Relaxed structures: CoMn on amorphous Al2O3

The learned potential PET-MAD made the oxide and the electrode by melting and quenching. DFT then relaxed the atoms toward forces of 0.1 eV/Å.

A periodic stack of oxide and electrode (Al58Co53Mn52O87), relaxed in r2SCAN:
250
Lattice="10.5 0 0 0 10.5 0 0 0 26.0392" pbc="T T T"
O 5.068 2.21 0.046
O 7.26 3.875 0.115
O 0.034 6.974 0.124
O 4.407 5.151 0.244
O 6.407 9.987 0.241
O 3.066 10.465 0.189
Al 1.23 2.946 0.256
Al 6.235 8.288 0.367
Al 5.597 3.877 0.512
O 0.721 1.254 0.614
O 7.869 7.669 0.829
Al 2.807 4.965 0.928
Al 6.117 0.985 0.963
Al 8.447 3.178 1.142
O 10.201 3.653 1.098
O 4.737 7.839 1.159
O 0.848 9.189 1.181
O 2.68 3.236 1.374
O 7.813 1.502 1.49
Al 0.638 7.486 1.814
O 1.845 6.076 1.869
Al 1.202 0.24 1.992
O 5.387 3.662 2.28
O 5.105 1.017 2.422
Al 3.842 2.425 2.498
O 9.646 6.543 2.49
Al 10.008 4.778 2.567
O 6.461 6.361 2.6
Al 8.011 7.348 2.625
Al 8.431 0.321 2.674
O 8.317 4.12 2.674
O 2.67 0.725 2.757
Al 4.89 7.23 2.767
O 10.178 0.363 2.899
O 7.821 9.174 2.897
Al 6.643 4.645 3.07
Al 4.122 10.382 3.363
O 3.874 6.029 3.588
O 1.227 7.734 3.577
O 0.888 4.549 3.663
Al 2.013 6.057 3.676
O 4.647 8.712 3.773
O 3.22 3.089 4.01
O 8.164 0.75 4.39
O 7.856 7.327 4.536
Al 10.082 0.565 4.703
O 10.436 2.296 4.743
Al 7.851 9.078 4.727
Al 1.545 3.146 4.776
O 6.723 4.837 4.766
O 4.07 0.504 4.993
Al 0.579 8.6 4.972
O 9.513 9.376 5.132
O 1.215 10.254 5.102
O 5.836 2.241 5.189
Al 4.098 2.349 5.428
Al 4.029 5.679 5.383
O 2.27 5.875 5.449
Al 4.907 8.706 5.637
O 6.455 9.691 5.624
Al 7.038 1.065 5.748
O 9.391 5.233 5.698
Al 7.777 6.001 5.667
Al 9.623 3.449 5.895
Al 2.661 0.132 6.032
O 2.412 1.997 6.011
O 5.067 6.947 6.037
O 8.019 2.779 6.103
Al 6.381 3.701 6.113
O 4.515 4.125 6.137
O 0.38 7.472 6.247
O 0.869 3.962 6.252
Al 0.65 5.729 6.375
O 3.325 8.99 6.362
O 6.972 5.176 7.138
Co 1.578 7.624 7.812
Co 0.627 0.243 7.942
Co 2.553 1.794 7.94
Co 8.844 1.994 7.852
Co 9.663 7.97 7.853
Mn 5.326 6.182 8.017
Mn 0.694 3.406 8.103
Co 6.619 1.484 8.194
Co 4.462 3.148 8.216
Co 2.966 9.441 8.3
Mn 8.34 5.868 8.42
Co 7.404 8.204 8.375
Co 2.628 4.867 8.602
Co 6.789 3.74 8.722
Mn 8.969 10.153 8.931
Mn 4.404 0.754 9.004
Mn 0.386 6.086 9.144
Co 5.217 8.422 9.114
Co 9.123 3.84 9.352
Co 10.417 1.73 9.602
Co 6.543 10.216 9.637
Mn 3.017 7.026 9.698
Mn 0.899 8.88 9.766
Mn 1.991 0.631 9.954
Mn 2.955 2.964 10.113
Mn 7.913 1.66 10.197
Mn 8.929 7.759 10.202
Co 5.5 2.384 10.315
Mn 6.739 6.504 10.342
Mn 0.887 4.134 10.44
Mn 4.715 4.757 10.398
Mn 3.713 9.365 10.632
Mn 7.206 3.958 11.026
Co 8.99 5.461 11.228
Co 6.098 8.697 11.407
Co 9.512 2.952 11.518
Co 0.469 6.559 11.532
Co 10.107 0.62 11.647
Co 3.583 1.065 11.585
Mn 4.563 6.892 11.66
Mn 8.115 9.94 11.715
Co 2.556 5.347 11.796
Mn 5.807 0.627 11.865
Co 1.331 2.173 12.02
Mn 2.237 7.843 12.048
Co 10.243 8.785 11.977
Mn 1.826 10.116 12.258
Mn 3.79 3.163 12.438
Co 7.878 7.669 12.465
Mn 7.76 1.768 12.72
Co 0.202 4.476 12.664
Co 5.949 3.277 12.933
Mn 6.77 5.624 12.905
Mn 4.271 9.533 13.003
Co 8.458 4.1 13.399
Co 9.484 6.379 13.509
Co 4.314 5.237 13.567
Mn 5.726 7.516 13.693
Co 2.863 1.3 13.841
Mn 1.957 3.618 13.808
Co 6.775 9.594 13.769
Co 10.044 2.452 13.864
Mn 1.399 6.053 13.945
Mn 0.513 0.335 14.017
Co 0.949 8.293 14.023
Mn 3.353 7.372 14.059
Co 9.225 8.751 14.065
Co 8.679 0.388 14.333
Mn 5.429 1.182 14.328
Co 2.549 9.737 14.82
Co 7.643 7.398 15.048
Mn 4.018 3.031 15.13
Mn 6.03 4.339 15.072
Mn 7.747 2.502 15.22
Co 10.483 4.478 15.273
Mn 8.242 5.2 15.536
Mn 4.744 9.222 15.524
Mn 1.337 2.334 15.747
Mn 2.842 5.104 15.729
Mn 5.13 6.495 15.762
Mn 10.149 6.946 15.83
Co 6.91 0.219 16.106
Mn 2.423 7.512 16.231
Co 8.679 9.262 16.241
Mn 0.604 9.373 16.194
Co 3.39 0.878 16.299
Mn 9.748 1.014 16.338
Mn 5.471 2.275 16.955
Mn 6.579 8.385 16.997
Co 7.143 3.942 17.164
Co 4.77 4.631 17.315
Co 3.06 2.937 17.386
Mn 9.693 3.337 17.484
Mn 1.232 4.904 17.548
Co 2.585 9.569 17.536
Co 4.301 7.617 17.647
Mn 7.904 1.724 17.712
Co 9.24 5.648 17.709
Co 1.322 1.124 17.841
Mn 5.108 10.228 17.832
Mn 6.751 6.151 17.863
Mn 0.63 7.449 17.983
Co 8.709 7.852 18.063
Co 10.162 9.918 18.223
Co 7.761 9.998 18.399
O 8.767 2.592 19.336
Al 7.31 3.65 19.402
O 2.119 4.69 19.413
O 4.159 7.342 19.601
Al 2.783 6.286 19.715
O 5.392 10.046 19.737
O 1.267 7.244 19.864
O 0.869 2.081 20.055
Al 8.92 6.191 20.143
Al 1.164 9.005 20.106
O 2.749 9.83 20.271
O 10.365 10.239 20.319
O 8.028 0.313 20.449
Al 9.649 1.472 20.374
O 6.116 2.543 20.364
Al 4.279 8.886 20.394
Al 6.346 0.771 20.517
O 3.256 2.388 20.535
Al 2.213 0.969 20.625
Al 1.799 3.497 20.608
O 7.723 4.886 20.646
O 8.435 7.779 20.736
Al 8.901 9.372 21.049
Al 4.653 3.096 21.225
O 4.908 4.822 21.208
O 10.082 5.808 21.511
O 2.736 6.233 21.523
Al 1.087 6.816 21.811
Al 6.552 4.801 21.91
O 0.986 8.572 21.881
O 9.629 2.137 22.039
O 4.605 8.342 22.017
O 5.766 0.536 22.119
Al 4.377 6.403 22.203
O 1.605 0.767 22.279
O 1.694 3.578 22.434
O 6.226 6.355 22.565
O 9.32 9.751 22.714
O 6.911 3.366 22.871
O 4.413 2.913 23.002
Al 0.625 9.916 22.997
Al 0.7 2.137 23.054
Al 8.498 2.698 23.307
Al 9.747 5.553 23.263
Al 5.154 9.558 23.298
Al 5.852 1.792 23.419
O 0.81 6.328 23.536
O 6.901 9.05 23.627
Al 3.03 3.895 23.699
Al 7.026 7.295 23.731
O 3.842 5.575 23.774
O 9.582 3.94 23.886
Al 8.234 10.185 24.048
O 7.582 1.332 24.061
O 8.683 6.808 24.09
O 4.741 0.574 24.183
O 10.489 0.985 24.211
O 4.266 8.493 24.479
O 1.339 9.32 24.519
O 2.403 2.468 24.767
Al 1.287 6.329 25.164
Al 4.357 6.696 25.207
O 6.122 6.964 25.171
Al 3.664 1.288 25.321
Al 2.852 8.953 25.413
O 9.216 9.481 25.372
O 1.719 4.662 25.55
Al 9.079 7.713 25.636
Al 0.315 10.34 25.61
O 2.673 7.178 25.721

A periodic stack of oxide and electrode (Al58Co53Mn52O87), relaxed in r2SCAN:
250
Lattice="10.5 0 0 0 10.5 0 0 0 26.4367" pbc="T T T"
O 4.388 2.877 0.292
O 7.524 9.782 0.281
Al 9.261 5.346 0.425
O 5.483 7.636 0.385
O 4.703 0 0.482
Al 3.525 1.349 0.485
O 8.62 3.656 0.522
O 9.753 0.826 0.608
Al 1.959 5.809 0.698
Al 6.002 3.364 0.808
O 8.008 6.387 0.826
Al 4.022 8.688 0.797
Al 9.346 9.645 0.846
Al 6.31 0.243 1.089
O 6.942 1.907 1.087
O 0.798 9.39 1.199
O 0.273 5.361 1.298
O 2.985 7.133 1.312
Al 8.979 2.173 1.408
Al 1.006 0.903 1.499
Al 6.479 6.601 1.509
O 5.639 4.918 1.671
O 0.29 2.585 1.973
O 2.789 1.238 2.085
O 2.463 4.659 2.121
O 9.006 9.055 2.415
O 4.018 8.962 2.56
Al 0.797 4.213 2.677
Al 4.121 4.759 2.672
O 6.15 10.481 2.841
O 8.683 1.652 3.049
Al 3.147 7.505 3.007
O 6.765 7.351 3.077
Al 0.274 9.057 3.059
O 0.532 0.328 3.252
O 4.358 3.247 3.56
O 4.243 6.259 3.617
O 1.646 8.002 3.639
Al 3.181 1.816 3.668
Al 7.309 0.908 3.757
Al 10.356 1.941 3.802
O 9.915 3.878 3.831
Al 8.173 8.325 3.866
Al 4.795 9.803 3.875
O 1.691 2.679 4.183
O 9.879 7.96 4.286
O 1.295 5.431 4.537
Al 5.811 6.827 4.53
O 4.027 0.653 4.614
O 6.605 2.198 4.701
O 7.898 10.017 4.704
Al 0.773 7.113 5.01
O 5.015 8.422 5
Al 5.202 3.456 5.164
O 5.981 5.133 5.165
Al 2.001 4.025 5.307
Al 9.853 4.609 5.402
O 7.487 7.472 5.418
O 9.767 1.516 5.523
O 3.573 3.756 5.977
Al 8.905 10.491 6.051
Al 7.548 2.478 6.158
O 8.352 4.042 6.162
O 9.95 6.215 6.182
O 1.671 7.956 6.319
O 0.615 3.683 6.415
O 1.392 0.457 6.627
O 9.664 9.065 6.7
O 6.053 3.234 6.828
Al 6.843 4.954 6.777
Al 8.687 7.397 6.798
Co 6.187 8.394 6.753
Co 3.651 8.344 6.876
Al 0.409 1.923 6.963
O 7.917 1.046 7.092
Al 0.91 9.319 7.233
Co 4.757 10.335 7.447
Mn 3.195 3.511 7.897
Mn 2.698 0.914 8.096
Mn 0.037 5.087 8.069
Mn 4.298 6.297 8.126
Co 1.851 7.049 8.236
Co 6.693 6.557 8.347
Co 6.844 0.051 8.491
Mn 5.306 2.387 8.517
Mn 8.926 1.885 8.731
Mn 5.387 8.549 8.915
Co 8.002 8.394 9.001
Mn 2.913 8.983 9.117
Co 2.282 5.064 9.284
Co 6.966 4.001 9.383
Co 0.601 0.96 9.487
Mn 8.424 6.006 9.64
Co 0.552 9.23 9.639
Mn 0.795 3.238 9.749
Mn 4.742 0.487 9.819
Mn 0.014 7.027 9.849
Co 4.729 4.58 9.871
Co 9.013 10.186 10.035
Co 3.091 2.335 10.095
Co 7.232 1.82 10.448
Co 9.08 3.838 10.36
Mn 3.474 6.709 10.582
Mn 6.794 9.716 10.666
Mn 6.219 7.113 10.836
Mn 2.494 10.446 11.044
Co 9.488 1.674 11.18
Co 1.729 8.04 11.299
Mn 0.908 5.494 11.413
Mn 4.386 8.976 11.354
Mn 5.22 2.896 11.485
Mn 2.667 4.001 11.568
Mn 7.129 4.702 11.584
Mn 8.598 8.056 11.603
Co 1.228 1.839 11.734
Co 0.154 9.867 11.93
Co 9.168 5.832 12.121
Mn 5.741 0.6 12.225
Mn 4.787 5.45 12.188
Mn 10.227 3.597 12.484
Co 3.453 1.68 12.578
Mn 8.312 10.425 12.6
Mn 7.656 2.346 12.945
Co 0.154 7.425 12.88
Co 6.408 8.792 12.89
Mn 4.329 7.54 13.116
Co 2.416 6.063 13.296
Co 6.844 6.514 13.323
Co 10.115 1.276 13.504
Co 2.203 8.613 13.473
Mn 1.785 0.386 13.585
Mn 3.579 3.88 13.68
Co 6.011 4.065 13.661
Mn 4.182 9.934 13.846
Mn 8.332 4.547 13.925
Co 5.14 1.992 14.146
Mn 1.538 2.912 14.249
Co 0.301 5.109 14.275
Co 10.438 9.477 14.252
Mn 8.168 8.724 14.501
Co 9.088 6.687 14.571
Mn 6.549 0.205 14.718
Co 4.638 5.83 14.677
Mn 9.515 2.957 14.986
Mn 1.055 7.386 15.151
Mn 5.869 7.927 15.23
Co 3.256 1.265 15.321
Co 8.779 0.585 15.374
Co 7.082 2.701 15.358
Co 3.44 7.67 15.476
Mn 6.793 5.403 15.574
Mn 2.414 5.164 15.692
Mn 4.654 3.767 15.787
Co 2.133 9.603 15.798
Mn 0.652 0.974 15.991
Mn 4.776 9.881 16.268
Mn 9.85 8.57 16.455
Co 0.469 3.741 16.601
Co 10.247 5.947 16.55
Co 2.547 2.85 16.796
Co 7.353 9.304 16.762
Co 7.926 7.064 16.876
Co 4.912 1.768 17.02
Co 8.518 4.651 17.021
Co 7.062 1.03 17.145
Mn 4.565 6.095 17.105
Co 8.948 2.408 17.182
Co 6.527 3.53 17.37
Mn 1.782 6.609 17.67
Co 3.455 8.485 17.698
Mn 9.324 0.076 17.846
Mn 2.896 0.512 17.892
Co 1.177 9.155 17.917
Mn 5.894 7.925 18.054
Co 4.387 3.77 18.153
Co 6.695 5.56 18.306
Mn 0.838 1.901 18.391
Mn 5.382 10.309 18.651
Al 0.037 4.534 18.88
Al 9.159 7.073 18.909
O 1.595 5.358 19.188
Mn 6.615 2.251 19.334
O 0.109 8.141 19.295
O 9.222 0.315 19.796
O 2.213 1.094 19.841
O 0.085 2.983 19.856
O 9.364 5.511 19.904
O 3.803 4.004 19.986
O 6.571 5.516 20.328
O 8.173 7.929 20.282
Al 9.327 1.935 20.462
Al 2.876 2.583 20.56
O 7.966 3.036 20.62
Al 2.407 5.321 20.709
Al 3.5 10.45 20.709
Al 0.97 8.186 20.811
O 2.612 8.76 20.764
Al 8.797 9.485 20.837
Al 5.084 4.771 21.005
Al 8.317 4.698 21.116
Al 6.97 7.031 21.176
O 3.89 6.116 21.325
O 1.197 6.544 21.43
O 3.884 1.601 21.572
O 2.054 3.75 21.639
O 10.292 9.128 21.813
O 7.452 10.089 21.805
Al 3.856 7.863 21.865
O 5.726 7.935 21.917
O 5.663 3.624 22.128
O 9.437 1.469 22.176
O 4.176 9.71 22.255
O 9.79 4.394 22.445
O 7.798 5.966 22.357
Al 5.904 9.675 22.653
Al 0.35 5.835 22.752
Al 4.906 2.226 22.879
Al 7.938 0.894 23.104
Al 9.89 2.802 23.217
O 6.15 1.005 23.292
Al 2.23 3.615 23.388
O 9.944 7.184 23.514
O 3.036 7.801 23.491
Al 10.11 9.017 23.589
O 1.7 5.251 23.68
O 0.988 2.416 23.88
Al 8.448 6.345 23.922
O 3.837 3.264 23.965
O 8.597 9.941 23.995
O 3.302 0.667 24.192
O 8.456 2.407 24.206
Al 3.619 9.445 24.166
O 5.407 9.029 24.35
O 0.924 9.792 24.458
Al 1.671 0.915 24.648
O 4.624 6.024 24.628
Al 2.739 6.382 24.64
O 7.337 7.424 24.688
O 8.956 5.093 25.021
Al 5.6 7.401 25.043
Al 7.947 3.647 25.299
Al 4.417 4.259 25.336
Al 7.998 8.932 25.304
O 6.265 3.982 25.56
O 1.377 6.932 25.733
O 2.983 8.963 25.829
O 2.889 4.958 25.897
O 9.659 8.573 25.856
Al 1.157 8.662 26.006
O 1.847 1.242 26.331
